Relaxed structures from a DFT study of Al on Hf's site paired with one Hf vacancy in Al3Hf (I4/mmm)

They can include metastable forms and reference structures, such as a clean host or a free molecule. Learned potentials proposed many of the starting structures, and made any amorphous part.

A periodic cell (Al82Hf25), relaxed in r2SCAN:
107
Lattice="-11.7659 0 0 0 11.7659 0 5.883 -5.883 -13.2842" pbc="T T T"
Hf -5.873 -5.88 -13.282
Al 0.006 -3.92 -13.262
Hf -1.965 -1.973 -13.281
Hf 1.962 -1.949 -13.281
Al -0.01 -0.001 -13.261
Hf 1.962 1.959 -13.271
Hf 5.869 1.959 -13.281
Al -3.925 3.914 -13.262
Al -0.002 3.922 -13.28
Al 3.922 3.93 -13.261
Hf -1.965 5.885 -13.271
Al -5.923 -3.936 -11.156
Al 3.905 -1.999 -11.156
Al -3.909 -1.923 -11.156
Al -5.847 0.015 -11.156
Al -1.91 -3.933 -11.079
Al 1.96 -3.918 -11.068
Al -0.002 -1.961 -11.063
Al -1.964 -0.003 -11.067
Al 1.907 0.012 -11.079
Al -3.928 1.96 -11.068
Al -0.009 1.967 -11.056
Al 3.909 2.013 -11.079
Al -5.884 3.923 -11.063
Al -1.957 3.915 -11.057
Al 1.954 3.93 -11.056
Al -3.912 5.831 -11.079
Al 0.006 5.878 -11.057
Al 3.924 5.885 -11.068
Hf -7.785 -3.861 -8.857
Hf 0.035 -3.895 -8.857
Al -4.96 -2.885 -8.857
Al -2.078 -2.11 -8.857
Al 2.074 -1.812 -8.858
Al -6.809 -1.036 -8.857
Hf -3.985 -0.061 -8.857
Hf -0.038 -0.026 -8.857
Al -6.033 1.847 -8.858
Al 2.103 1.818 -8.857
Al -1.985 1.939 -8.857
Hf -3.95 3.887 -8.857
Hf -0.002 3.922 -8.857
Hf -7.819 3.959 -8.857
Al 1.982 5.906 -8.857
Al -5.735 5.998 -8.857
Al -2.106 6.027 -8.858
Al -0.001 -1.96 -6.652
Al -0.009 1.967 -6.658
Al -5.885 3.923 -6.652
Al -1.957 3.915 -6.658
Al 1.954 3.93 -6.658
Al 0.006 5.878 -6.658
Al -7.86 -1.999 -6.559
Al -3.909 -1.922 -6.559
Al -5.847 0.015 -6.559
Al -1.964 -0.003 -6.647
Al 1.908 0.012 -6.636
Al -7.857 2.013 -6.636
Al -3.928 1.96 -6.647
Al -3.912 5.831 -6.636
Al -7.842 5.885 -6.647
Al -5.923 7.83 -6.559
Al -1.91 7.833 -6.636
Al 1.96 7.848 -6.647
Al -0.01 -0.001 -4.454
Al -7.844 3.93 -4.454
Al -3.925 3.915 -4.453
Al 0.006 7.846 -4.453
Hf -5.885 -1.961 -4.426
Hf 1.962 -1.949 -4.434
Al -7.848 0.003 -4.431
Al -3.916 0.008 -4.396
Hf -5.897 1.959 -4.434
Hf -1.961 1.963 -4.424
Hf 1.962 1.959 -4.444
Al -0.002 3.922 -4.435
Hf -5.873 5.886 -4.433
Hf -1.965 5.885 -4.444
Hf 1.957 5.881 -4.424
Al -7.854 7.836 -4.396
Al -3.921 7.841 -4.431
Hf -1.965 9.793 -4.434
Al -9.807 0 -2.216
Al -5.885 0.009 -2.206
Al -1.961 -0.002 -2.216
Al -7.845 1.961 -2.215
Al -3.925 1.962 -2.215
Al -0.001 1.952 -2.225
Al -9.798 3.921 -2.224
Al -5.884 3.922 -2.215
Al -1.971 3.922 -2.224
Al -7.844 5.881 -2.215
Al -3.924 5.883 -2.215
Al -0.002 5.891 -2.224
Al -9.808 7.845 -2.215
Al -5.884 7.835 -2.206
Al -1.962 7.844 -2.215
Al -7.854 9.806 -2.206
Al -3.915 9.804 -2.206
Al -0.002 9.805 -2.215
Hf -3.926 -0.002 -0.007
Al -9.804 1.958 0.001
Al -1.971 1.953 -0.035
Hf -0.002 3.922 -0.005
Al -9.799 5.891 -0.034
Al -1.966 5.886 0
Hf -7.844 7.846 -0.007

A periodic cell (Al82Hf25), relaxed in r2SCAN:
107
Lattice="-11.7659 0 0 0 11.7659 0 5.883 -5.883 -13.2842" pbc="T T T"
Al 0.016 -3.929 -13.26
Hf -1.956 -1.982 -13.281
Hf 1.97 -1.956 -13.281
Al -0.002 -0.01 -13.262
Al 3.926 -0.004 -13.283
Hf 1.969 1.951 -13.27
Hf 5.879 1.95 -13.281
Al -3.916 3.907 -13.26
Al 0.005 3.913 -13.28
Al 3.932 3.921 -13.262
Hf -5.864 5.878 -13.281
Hf -1.956 5.878 -13.271
Al -5.914 -3.945 -11.156
Al 3.913 -2.007 -11.155
Al -3.901 -1.933 -11.156
Al -5.837 0.006 -11.156
Al -1.902 -3.942 -11.078
Al 1.969 -3.926 -11.067
Al 0.007 -1.969 -11.062
Al -1.956 -0.013 -11.067
Al 1.914 0.005 -11.078
Al -3.919 1.952 -11.067
Al -0.002 1.959 -11.056
Al 3.917 2.006 -11.079
Al -5.876 3.914 -11.063
Al -1.95 3.907 -11.056
Al 1.962 3.921 -11.056
Al -3.904 5.825 -11.079
Al 0.015 5.869 -11.056
Al 3.932 5.875 -11.067
Hf -7.777 -3.869 -8.857
Hf 0.044 -3.903 -8.857
Al -4.946 -2.9 -8.857
Al -2.068 -2.118 -8.857
Al 2.083 -1.818 -8.857
Al -6.794 -1.05 -8.857
Hf -3.976 -0.07 -8.857
Hf -0.03 -0.034 -8.857
Al -6.025 1.838 -8.857
Al 2.109 1.811 -8.857
Al -1.978 1.931 -8.857
Hf -7.811 3.95 -8.857
Hf -3.943 3.879 -8.857
Hf 0.005 3.915 -8.857
Al 1.991 5.897 -8.858
Al -5.729 5.99 -8.857
Al -2.098 6.02 -8.857
Al 0.008 -1.969 -6.652
Al -0.002 1.959 -6.658
Al -5.876 3.914 -6.652
Al -1.949 3.907 -6.658
Al 1.962 3.921 -6.659
Al 0.015 5.869 -6.658
Al -7.852 -2.007 -6.559
Al -3.901 -1.933 -6.559
Al -5.837 0.006 -6.559
Al -1.956 -0.013 -6.647
Al 1.915 0.005 -6.636
Al -7.848 2.006 -6.636
Al -3.919 1.952 -6.647
Al -3.904 5.824 -6.636
Al -7.834 5.875 -6.647
Al -5.914 7.821 -6.559
Al -1.902 7.824 -6.637
Al 1.969 7.839 -6.647
Al -0.002 -0.01 -4.452
Al -7.835 3.921 -4.452
Al -3.916 3.907 -4.455
Al 0.016 7.838 -4.454
Hf -9.795 -1.956 -4.434
Al -7.839 -0.005 -4.431
Al -3.907 -0.002 -4.396
Hf -9.796 1.951 -4.444
Hf -5.887 1.951 -4.433
Hf -1.953 1.955 -4.423
Al 0.006 3.913 -4.434
Hf -9.8 5.871 -4.424
Hf -5.864 5.877 -4.433
Hf -1.956 5.878 -4.444
Al -7.846 7.827 -4.395
Al -3.912 7.832 -4.429
Hf -5.876 9.796 -4.425
Hf -1.956 9.784 -4.434
Al -9.798 -0.008 -2.216
Al -5.876 0 -2.206
Al -1.953 -0.011 -2.216
Al 0.006 1.944 -2.224
Al -7.836 1.953 -2.216
Al -3.916 1.954 -2.215
Al -9.79 3.912 -2.224
Al -5.875 3.914 -2.215
Al -1.963 3.915 -2.224
Al -7.836 5.872 -2.215
Al -3.915 5.875 -2.215
Al 0.007 5.883 -2.224
Al -9.799 7.837 -2.216
Al -5.877 7.827 -2.206
Al -1.953 7.836 -2.215
Al -7.846 9.798 -2.206
Al -3.907 9.795 -2.206
Al 0.008 9.797 -2.215
Al -1.963 1.944 -0.035
Al -9.796 1.95 0
Hf -11.76 3.913 -0.005
Al -9.79 5.881 -0.035
Hf -7.836 7.837 -0.007
Hf -3.917 11.754 -0.007

A periodic cell (Al82Hf25), relaxed in r2SCAN:
107
Lattice="-11.7659 0 0 0 11.7659 0 5.883 -5.883 -13.2842" pbc="T T T"
Hf -5.876 -5.869 -13.251
Al 3.915 -3.923 -13.279
Hf -5.874 -1.97 -13.25
Hf -1.976 -1.969 -13.251
Al -3.922 0.007 -13.279
Hf -1.967 5.888 -13.268
Al -3.92 -3.924 -13.247
Al 1.956 -3.918 -11.073
Al 0.008 -1.948 -11.064
Al 3.916 -1.949 -11.055
Al -5.896 0.006 -11.055
Al -1.947 0.003 -11.061
Al 1.958 0.001 -11.076
Al -3.926 1.965 -11.073
Al 0.005 1.963 -11.081
Al 3.921 1.964 -11.075
Al -5.896 3.913 -11.064
Al -1.946 3.912 -11.071
Al 1.959 3.916 -11.081
Al 0.009 5.867 -11.071
Al 3.918 5.868 -11.061
Al -5.92 -3.918 -11.036
Al -1.92 -3.923 -11.049
Al -3.926 -1.924 -11.036
Al -3.922 5.841 -11.049
Hf 0.005 0.013 -8.863
Al -1.958 1.961 -8.856
Al 1.964 1.957 -8.859
Hf -3.918 3.906 -8.864
Hf 0.01 3.912 -8.859
Hf 3.909 3.917 -8.862
Al -1.968 5.89 -8.861
Al 1.961 5.879 -8.855
Al -3.909 7.83 -8.869
Hf 0.015 7.839 -8.864
Hf 3.906 -3.916 -8.842
Al -5.866 -1.979 -8.787
Al -1.972 -1.973 -8.834
Al 1.954 -1.954 -8.845
Hf -7.845 0 -8.843
Hf -3.928 0.015 -8.842
Al -5.891 1.967 -8.844
Al -5.872 5.894 -8.835
Al -7.908 -1.949 -6.659
Al -3.889 -1.944 -6.681
Al 0.008 -1.949 -6.656
Al -5.896 0.062 -6.659
Al -5.896 3.913 -6.656
Al -3.916 5.843 -6.671
Al -5.901 7.81 -6.68
Al -1.922 7.837 -6.67
Al -1.951 0.013 -6.647
Al 1.955 0.016 -6.637
Al -7.861 1.966 -6.637
Al -3.914 1.965 -6.638
Al 0.004 1.961 -6.631
Al -1.948 3.914 -6.645
Al 1.96 3.917 -6.631
Al -7.857 5.873 -6.647
Al 0.008 5.87 -6.644
Al 1.957 7.835 -6.638
Hf -1.97 -1.972 -4.459
Hf -5.873 5.891 -4.459
Hf -2.011 5.932 -4.458
Al -4.104 8.025 -4.476
Hf -9.802 -1.957 -4.425
Al -7.676 -0.169 -4.422
Al -4.076 -0.149 -4.431
Al -0.003 -0.006 -4.423
Hf -9.773 1.929 -4.417
Hf -1.984 1.933 -4.425
Hf -5.888 1.957 -4.425
Al -7.839 3.924 -4.423
Al -3.926 3.916 -4.433
Al -0.006 3.927 -4.42
Hf -9.778 5.905 -4.425
Al 0.005 7.847 -4.434
Al -7.696 7.996 -4.431
Al -9.809 0.009 -2.206
Al -5.889 0.049 -2.201
Al -1.958 0.01 -2.22
Al -7.854 1.965 -2.205
Al -3.913 1.965 -2.218
Al 0.001 1.961 -2.214
Al -9.806 3.921 -2.213
Al -5.882 3.92 -2.21
Al -1.963 3.921 -2.222
Al -7.854 5.879 -2.22
Al -3.914 5.881 -2.226
Al 0 5.884 -2.223
Al -9.809 7.835 -2.218
Al -5.882 7.793 -2.217
Al -1.96 7.835 -2.227
Al -7.893 9.811 -2.201
Al -3.872 9.803 -2.217
Al 0.001 9.803 -2.211
Al -5.888 9.809 -0.064
Al -5.878 1.965 -0.012
Hf -3.916 3.927 0
Al -5.886 5.874 -0.025
Al -1.96 5.882 -0.008
Hf -7.834 7.847 -0.019
Hf -3.928 7.849 -0.03
Hf -0.006 7.838 0
Al -9.809 9.8 -0.013
Al -1.953 9.807 -0.025
Hf -3.925 11.756 -0.019

A periodic cell (Al82Hf25), relaxed in r2SCAN:
107
Lattice="-11.7659 0 0 0 11.7659 0 5.883 -5.883 -13.2842" pbc="T T T"
Al 3.921 -3.922 -13.263
Hf -5.872 -1.964 -13.263
Hf 1.952 -1.962 -13.269
Al -3.922 0.005 -13.281
Al -0.004 0.004 -13.276
Al -3.922 3.918 -13.279
Al -0.004 3.919 -13.275
Hf -5.872 5.887 -13.263
Hf 1.952 5.885 -13.269
Al -3.926 -3.921 -13.23
Al 0.003 -3.922 -13.248
Hf -1.966 -1.972 -13.246
Hf -1.966 5.896 -13.246
Al -5.916 -3.921 -11.053
Al -1.962 -3.921 -11.069
Al 2.009 -3.921 -11.076
Al 0.002 -1.902 -11.065
Al 3.919 -1.941 -11.059
Al -5.895 0.01 -11.056
Al -1.959 0.021 -11.065
Al 1.972 0.011 -11.069
Al -3.926 1.962 -11.066
Al 0.009 1.962 -11.081
Al 3.921 1.962 -11.067
Al -5.895 3.914 -11.056
Al -1.959 3.903 -11.065
Al 1.972 3.912 -11.069
Al 0.002 5.825 -11.065
Al 3.919 5.864 -11.059
Al -3.92 -1.919 -11.043
Al -3.92 5.842 -11.043
Al -3.88 -3.92 -8.857
Hf 3.904 -3.921 -8.857
Al -1.8 -2.111 -8.857
Al 1.806 -2.102 -8.857
Al -5.861 -1.982 -8.857
Hf -3.89 -0.015 -8.857
Hf 0.006 0.013 -8.857
Hf 3.892 -0.026 -8.857
Al -5.888 1.962 -8.857
Al -1.955 1.962 -8.857
Al 1.968 1.962 -8.857
Hf -3.89 3.939 -8.857
Hf 0.006 3.91 -8.857
Hf 3.893 3.95 -8.857
Al -5.86 5.906 -8.857
Al -1.801 6.034 -8.857
Al 1.806 6.026 -8.857
Al -7.847 -1.941 -6.656
Al -3.92 -1.919 -6.671
Al -5.895 0.01 -6.658
Al -5.895 3.914 -6.658
Al -3.92 5.842 -6.671
Al -7.847 5.864 -6.655
Al -5.916 7.845 -6.661
Al 0.002 -1.902 -6.65
Al -1.959 0.021 -6.649
Al 1.972 0.011 -6.645
Al -7.845 1.962 -6.647
Al -3.926 1.962 -6.648
Al 0.009 1.962 -6.634
Al -1.959 3.902 -6.649
Al 1.972 3.912 -6.646
Al 0.002 5.825 -6.649
Al -1.962 7.845 -6.645
Al 2.009 7.845 -6.638
Hf -5.872 -1.964 -4.451
Hf -1.966 -1.973 -4.468
Hf -5.872 5.887 -4.452
Hf -1.966 5.896 -4.468
Al -7.845 7.844 -4.451
Al -3.925 7.845 -4.484
Al 0.003 7.844 -4.466
Hf 1.952 -1.962 -4.446
Al -7.844 -0.005 -4.418
Al -3.922 0.005 -4.434
Al -0.004 0.004 -4.438
Hf -9.8 1.961 -4.411
Hf -5.889 1.961 -4.42
Hf -1.964 1.961 -4.417
Al -7.844 3.928 -4.418
Al -3.922 3.918 -4.435
Al -0.004 3.919 -4.439
Hf 1.952 5.885 -4.446
Al -9.81 0.004 -2.209
Al -5.882 0.003 -2.209
Al -1.961 0.006 -2.216
Al -7.845 1.961 -2.202
Al -3.925 1.962 -2.208
Al 0 1.961 -2.207
Al -9.809 3.919 -2.209
Al -5.882 3.92 -2.209
Al -1.961 3.917 -2.216
Al -7.844 5.889 -2.214
Al -3.927 5.887 -2.221
Al 0.001 5.886 -2.221
Al -9.808 7.845 -2.222
Al -5.883 7.844 -2.223
Al -1.962 7.844 -2.228
Al -7.844 9.8 -2.214
Al -3.927 9.802 -2.221
Al 0.001 9.803 -2.221
Al -1.961 5.878 -0.012
Hf -7.847 7.844 -0.013
Hf -3.917 7.844 -0.019
Hf -0.006 7.844 -0.01
Al -1.961 9.811 -0.011

A periodic cell (Al82Hf25), relaxed in r2SCAN:
107
Lattice="-11.7659 0 0 0 11.7659 0 5.883 -5.883 -13.2842" pbc="T T T"
Hf -1.973 -5.868 -13.257
Al 3.921 -3.912 -13.281
Hf -1.975 -1.973 -13.253
Al -3.916 0.012 -13.278
Hf -5.875 5.891 -13.26
Al -3.926 -3.924 -13.224
Al 0.006 -3.911 -13.247
Hf -5.866 -1.965 -13.242
Al 1.967 -3.916 -11.068
Al 0.007 -1.95 -11.066
Al 3.919 -1.95 -11.064
Al -5.896 -0.001 -11.066
Al -1.943 0 -11.07
Al 1.962 -0.002 -11.095
Al -3.918 1.961 -11.082
Al 0.005 1.959 -11.094
Al 3.915 1.96 -11.094
Al -5.897 3.911 -11.068
Al -1.947 3.911 -11.069
Al 1.962 3.916 -11.089
Al 0.003 5.868 -11.058
Al 3.924 5.866 -11.057
Al -5.922 -3.924 -11.039
Al -1.925 -3.922 -11.037
Al -3.918 -1.921 -11.04
Al -3.922 5.834 -11.046
Al 1.963 -1.963 -8.861
Hf 0.002 -0.003 -8.856
Hf 3.922 0 -8.854
Al -5.888 1.964 -8.887
Al -1.951 1.965 -8.863
Al 1.96 1.952 -8.882
Hf -3.922 3.902 -8.864
Hf 0.015 3.915 -8.872
Hf 3.912 3.909 -8.862
Al 1.968 5.885 -8.855
Al -3.924 7.792 -8.923
Al -5.854 -1.983 -8.82
Al -1.985 -1.99 -8.839
Hf -3.921 0.01 -8.832
Al -5.869 5.884 -8.801
Al -1.971 5.886 -8.821
Hf -7.838 7.848 -8.828
Hf 0.008 7.842 -8.841
Al -3.917 -1.953 -6.746
Al 0.066 -1.955 -6.674
Al -7.906 -1.941 -6.656
Al -5.907 0.076 -6.69
Al -1.923 0.068 -6.68
Al -1.947 3.905 -6.664
Al -1.974 7.82 -6.672
Al 1.948 0.02 -6.635
Al -7.87 1.963 -6.633
Al -3.904 1.955 -6.638
Al 0.016 1.974 -6.649
Al -5.892 3.888 -6.647
Al 1.956 3.922 -6.636
Al -3.928 5.839 -6.624
Al -7.848 5.86 -6.636
Al 0.005 5.874 -6.648
Al -5.884 7.839 -6.622
Al 1.961 7.822 -6.639
Hf -5.882 5.833 -4.453
Hf -1.963 5.862 -4.455
Al -7.76 7.897 -4.453
Al -5.919 -1.626 -4.395
Al -3.586 -0.303 -4.438
Al -0.166 -0.181 -4.423
Al -7.918 0.022 -4.419
Hf -5.835 1.855 -4.423
Hf 1.901 1.939 -4.418
Hf -1.939 1.951 -4.425
Al -7.848 3.884 -4.428
Al -3.921 3.867 -4.441
Al -0.002 3.929 -4.424
Hf 1.937 5.921 -4.429
Al -0.191 8.018 -4.439
Hf -3.905 8.176 -4.394
Hf 1.952 9.786 -4.426
Al -3.926 5.856 -2.275
Al -5.925 7.82 -2.263
Al -9.822 0.022 -2.207
Al -1.919 0.078 -2.177
Al -7.873 1.972 -2.211
Al -3.905 1.961 -2.216
Al 0.014 1.981 -2.196
Al -9.81 3.924 -2.214
Al -5.882 3.897 -2.223
Al -1.958 3.915 -2.207
Al -7.855 5.861 -2.234
Al 0.011 5.873 -2.22
Al -9.804 7.822 -2.221
Al -1.929 7.8 -2.214
Al -7.908 9.826 -2.197
Al 0.061 9.812 -2.187
Al -5.915 0.095 -2.148
Al -3.919 9.902 -2.135
Al -5.885 5.872 -0.059
Hf -3.931 7.855 -0.086
Hf -3.921 -0.003 -0.017
Hf -3.922 3.929 -0.006
Al -1.962 5.877 -0.043
Hf -7.818 7.846 -0.037
Hf -0.015 7.839 -0.023
Al -9.806 9.791 -0.003
Al -5.894 9.823 -0.011
Al -1.953 9.812 -0.004

A periodic cell (Al82Hf25), relaxed in r2SCAN:
107
Lattice="-11.7659 0 0 0 11.7659 0 5.883 -5.883 -13.2842" pbc="T T T"
Al -3.929 -3.922 -13.256
Al 0.008 -3.922 -13.255
Hf -5.871 -1.964 -13.256
Hf 1.95 -1.964 -13.256
Hf -5.871 5.886 -13.256
Hf 1.95 5.886 -13.256
Hf -1.961 -1.982 -13.217
Hf -1.961 5.905 -13.217
Al -5.917 -3.921 -11.051
Al 1.996 -3.922 -11.05
Al -5.899 0.022 -11.066
Al -1.961 0.028 -11.057
Al 1.978 0.022 -11.066
Al -3.931 1.961 -11.081
Al 0.01 1.961 -11.081
Al 3.922 1.961 -11.078
Al -5.899 3.9 -11.066
Al -1.961 3.895 -11.057
Al 1.978 3.9 -11.066
Al -1.961 -3.921 -11.001
Al -3.938 -1.897 -11.038
Al 0.017 -1.897 -11.038
Al 3.922 -1.937 -11.045
Al -3.939 5.82 -11.038
Al 0.017 5.82 -11.038
Al 3.922 5.859 -11.045
Hf -7.843 -3.922 -8.854
Al -3.953 -3.918 -8.873
Al 0.028 -3.921 -8.873
Al -1.961 -1.968 -8.853
Hf -3.928 0.031 -8.857
Hf 0.006 0.032 -8.857
Hf 3.921 0.016 -8.855
Hf -3.928 3.891 -8.857
Hf 0.006 3.892 -8.857
Hf 3.922 3.907 -8.855
Al -1.963 5.892 -8.857
Al -5.87 -1.951 -8.844
Al 1.947 -1.953 -8.845
Al -5.891 1.961 -8.846
Al -1.961 1.962 -8.848
Al 1.969 1.962 -8.846
Al -5.868 5.875 -8.845
Al 1.947 5.876 -8.845
Al -7.844 -1.937 -6.661
Al -3.882 -1.948 -6.681
Al -0.039 -1.948 -6.682
Al -7.844 5.86 -6.661
Al -3.882 5.872 -6.682
Al -0.04 5.872 -6.682
Al -5.916 7.844 -6.674
Al 1.994 7.845 -6.675
Al -5.88 0.001 -6.647
Al -1.961 -0.003 -6.649
Al 1.958 0.001 -6.647
Al -7.844 1.961 -6.632
Al -3.928 1.961 -6.632
Al 0.006 1.962 -6.632
Al -5.879 3.922 -6.647
Al -1.961 3.927 -6.649
Al 1.958 3.922 -6.647
Al -3.881 7.845 -4.568
Al -0.04 7.845 -4.569
Hf -1.96 -1.947 -4.453
Hf -5.86 5.901 -4.46
Hf -1.96 5.871 -4.453
Hf 1.939 5.901 -4.46
Hf -5.86 9.789 -4.46
Hf 1.939 9.788 -4.46
Al -7.844 -0.016 -4.415
Al -3.925 0.007 -4.428
Al 0.004 0.007 -4.429
Hf -9.793 1.962 -4.412
Hf -5.894 1.961 -4.412
Hf -1.961 1.961 -4.417
Al -7.843 3.939 -4.416
Al -3.925 3.916 -4.43
Al 0.004 3.916 -4.43
Al -7.843 7.844 -4.43
Al -9.805 0 -2.204
Al -5.882 0 -2.203
Al -1.96 0.005 -2.208
Al -7.843 1.962 -2.197
Al -3.928 1.962 -2.204
Al 0.007 1.961 -2.204
Al -9.805 3.923 -2.204
Al -5.882 3.923 -2.204
Al -1.96 3.918 -2.208
Al -7.843 5.893 -2.213
Al -3.918 5.888 -2.228
Al -0.003 5.888 -2.229
Al -9.817 7.844 -2.229
Al -5.87 7.844 -2.228
Al -1.96 7.844 -2.237
Al -7.843 9.796 -2.213
Al -3.918 9.801 -2.228
Al -0.003 9.801 -2.228
Al -1.96 1.961 -0.01
Al -9.801 5.887 -0.007
Al -5.886 5.887 -0.007
Al -1.96 5.879 -0.021
Hf -7.844 7.844 -0.013
Hf -3.914 7.844 -0.018
Hf -0.007 7.844 -0.018
Al -9.801 9.801 -0.006
Al -5.886 9.801 -0.006
Al -1.961 9.809 -0.021

A periodic cell (Al82Hf25), relaxed in r2SCAN:
107
Lattice="-11.7659 0 0 0 11.7659 0 5.883 -5.883 -13.2842" pbc="T T T"
Al 3.915 -3.922 -13.273
Al -3.916 0.01 -13.282
Hf -5.873 -5.865 -13.249
Al -3.916 -3.925 -13.24
Hf -5.872 -1.968 -13.245
Hf -1.974 -1.968 -13.25
Al 1.96 -3.922 -11.073
Al 0.01 -1.95 -11.061
Al 3.916 -1.95 -11.053
Al -1.95 0.012 -11.059
Al 1.963 0.002 -11.076
Al -3.917 1.964 -11.076
Al 0.009 1.961 -11.084
Al 3.917 1.958 -11.073
Al -5.895 3.912 -11.061
Al -1.944 3.912 -11.071
Al 1.962 3.917 -11.081
Al 0.011 5.867 -11.074
Al 3.915 5.87 -11.062
Al -5.917 -3.92 -11.035
Al -1.917 -3.928 -11.049
Al -3.914 -1.919 -11.038
Al -5.888 0.005 -11.048
Al -3.915 5.848 -11.045
Al 1.956 -1.959 -8.852
Hf 0.005 0.005 -8.86
Al 1.966 1.949 -8.86
Al -5.891 1.962 -8.851
Al -1.953 1.958 -8.851
Hf -3.919 3.897 -8.863
Hf 0.013 3.913 -8.866
Hf 3.905 3.911 -8.861
Al -5.871 5.887 -8.854
Al -1.975 5.895 -8.855
Al 1.965 5.883 -8.857
Hf 0.014 7.84 -8.86
Al -3.918 -3.895 -8.843
Al -5.852 -1.983 -8.81
Al -1.968 -1.979 -8.799
Hf -7.836 -0.013 -8.826
Hf -3.921 0.02 -8.839
Hf -7.848 7.856 -8.824
Al -5.895 3.912 -6.657
Al -1.947 3.912 -6.659
Al -3.916 5.855 -6.676
Al -0.01 5.88 -6.657
Al -1.957 7.87 -6.66
Al -7.874 -1.954 -6.61
Al -0.011 -1.955 -6.645
Al -5.857 0.004 -6.626
Al -1.991 -0.03 -6.642
Al 1.951 0.014 -6.626
Al -3.916 1.949 -6.641
Al -0.014 1.947 -6.643
Al -7.847 1.951 -6.629
Al 1.951 3.912 -6.643
Al -7.859 5.868 -6.643
Al -5.908 7.82 -6.642
Al 1.951 7.832 -6.628
Al -3.939 -0.01 -4.486
Hf -5.87 5.879 -4.461
Hf -1.975 5.892 -4.46
Al -3.946 7.877 -4.473
Al -5.863 -1.956 -4.442
Hf -1.939 -1.961 -4.446
Hf 1.937 -1.958 -4.422
Al -7.833 -0.012 -4.429
Al -0.003 0.008 -4.434
Hf -5.886 1.974 -4.425
Hf -1.956 1.965 -4.426
Hf 1.952 1.974 -4.42
Al -7.843 3.925 -4.429
Al -3.919 3.917 -4.435
Al -0.012 3.926 -4.426
Hf 1.95 5.865 -4.424
Al 0.002 7.836 -4.435
Al -7.84 7.854 -4.43
Al -9.814 0.017 -2.214
Al -5.889 0.044 -2.236
Al -1.948 0.01 -2.226
Al -7.859 1.972 -2.211
Al -3.91 1.97 -2.224
Al 0 1.969 -2.201
Al -9.81 3.922 -2.205
Al -5.882 3.92 -2.212
Al -1.959 3.923 -2.209
Al -7.857 5.875 -2.224
Al -3.91 5.877 -2.232
Al -0.003 5.877 -2.212
Al -9.814 7.831 -2.224
Al -5.881 7.81 -2.25
Al -1.955 7.839 -2.237
Al -7.878 9.811 -2.239
Al -3.88 9.812 -2.248
Al 0.004 9.809 -2.209
Hf -7.844 0 0
Hf -3.927 -0.015 -0.036
Al -5.878 1.964 0
Hf -3.917 3.925 -0.001
Al -5.882 5.875 -0.013
Al -1.963 5.88 -0.001
Hf -0.008 7.834 -0.001
Hf -7.825 7.853 -0.036
Hf -3.928 7.854 -0.041
Al -9.81 9.798 0.001
Al -5.885 9.81 -0.045
Al -1.949 9.81 -0.003

A periodic cell (Al82Hf25), relaxed in r2SCAN:
107
Lattice="-11.7659 0 0 0 11.7659 0 5.883 -5.883 -13.2842" pbc="T T T"
Al -3.924 -3.924 -13.256
Hf -5.871 -1.967 -13.261
Hf 1.953 -1.961 -13.254
Hf -5.872 5.885 -13.264
Hf 1.948 5.891 -13.254
Al 0.004 -3.918 -13.245
Hf -1.962 -1.974 -13.222
Hf -1.956 5.902 -13.223
Al -5.911 -3.929 -11.056
Al 3.934 -1.942 -11.05
Al -5.895 0.024 -11.072
Al 1.974 0.015 -11.053
Al -3.93 1.967 -11.079
Al 0.011 1.955 -11.077
Al 3.922 1.961 -11.078
Al -5.9 3.907 -11.066
Al -1.954 3.894 -11.053
Al 1.974 3.902 -11.065
Al 3.92 5.859 -11.054
Al -1.966 -3.925 -11.019
Al 1.998 -3.921 -11.045
Al -3.936 -1.902 -11.034
Al 0.006 -1.899 -11.039
Al -1.958 0.027 -11.046
Al -3.925 5.815 -11.046
Al 0.01 5.835 -11.019
Al -5.833 -1.984 -8.858
Hf -7.824 -0.002 -8.857
Hf -3.942 0.046 -8.857
Al 1.976 1.941 -8.851
Al -5.897 1.971 -8.854
Al -1.959 1.956 -8.856
Hf -3.928 3.902 -8.857
Hf 0.021 3.869 -8.857
Hf 3.912 3.919 -8.856
Al -1.912 5.881 -8.85
Hf -7.829 7.84 -8.856
Al -3.921 7.756 -8.859
Al -0.015 -3.797 -8.843
Al -2.035 -1.983 -8.847
Al 1.977 -1.971 -8.804
Hf 0.001 0 -8.836
Al -5.876 5.872 -8.841
Al 1.916 5.912 -8.85
Al -7.854 -1.945 -6.65
Al -3.916 -1.909 -6.672
Al -1.96 0.017 -6.654
Al -1.954 3.895 -6.662
Al -3.912 5.831 -6.673
Al 0.012 5.834 -6.696
Al -7.86 5.871 -6.659
Al -5.919 7.838 -6.658
Al -1.928 7.878 -6.71
Al 1.984 7.869 -6.666
Al -5.896 0.023 -6.64
Al 1.957 -0.017 -6.649
Al -7.855 1.948 -6.634
Al 0.009 1.947 -6.644
Al -3.923 1.959 -6.632
Al -5.901 3.906 -6.646
Al 1.973 3.899 -6.647
Al -0.009 -0.017 -4.569
Hf -5.868 -1.967 -4.455
Hf -1.976 -1.97 -4.48
Hf -5.874 5.882 -4.452
Hf -1.949 5.906 -4.494
Hf 1.943 5.893 -4.459
Al -3.924 7.84 -4.466
Al 0.007 7.876 -4.535
Hf 1.961 -1.956 -4.45
Al -7.841 -0.002 -4.415
Al -3.921 0.012 -4.434
Hf -9.806 1.951 -4.412
Hf -5.89 1.968 -4.409
Hf -1.956 1.962 -4.417
Al -7.853 3.927 -4.419
Al -3.913 3.921 -4.428
Al 0.001 3.918 -4.427
Al -7.844 7.844 -4.427
Al -9.807 -0.002 -2.213
Al -5.88 0.007 -2.203
Al -1.96 0 -2.225
Al -7.844 1.962 -2.194
Al -3.923 1.963 -2.202
Al 0.002 1.953 -2.213
Al -9.809 3.921 -2.205
Al -5.881 3.921 -2.206
Al -1.957 3.921 -2.215
Al -7.848 5.884 -2.213
Al -3.92 5.885 -2.224
Al 0.003 5.893 -2.228
Al -5.88 7.843 -2.221
Al -9.815 7.853 -2.233
Al -1.953 7.852 -2.242
Al -7.838 9.806 -2.208
Al -3.926 9.808 -2.218
Al 0 9.812 -2.232
Al -1.961 1.961 -0.002
Al -9.807 5.888 -0.001
Al -5.884 5.888 -0.016
Al -1.955 5.877 -0.018
Hf -7.845 7.84 -0.009
Hf -3.912 7.839 -0.018
Hf -0.007 7.848 -0.021
Al -9.8 9.802 -0.009
Al -5.883 9.798 0.001
Al -1.963 9.813 -0.02
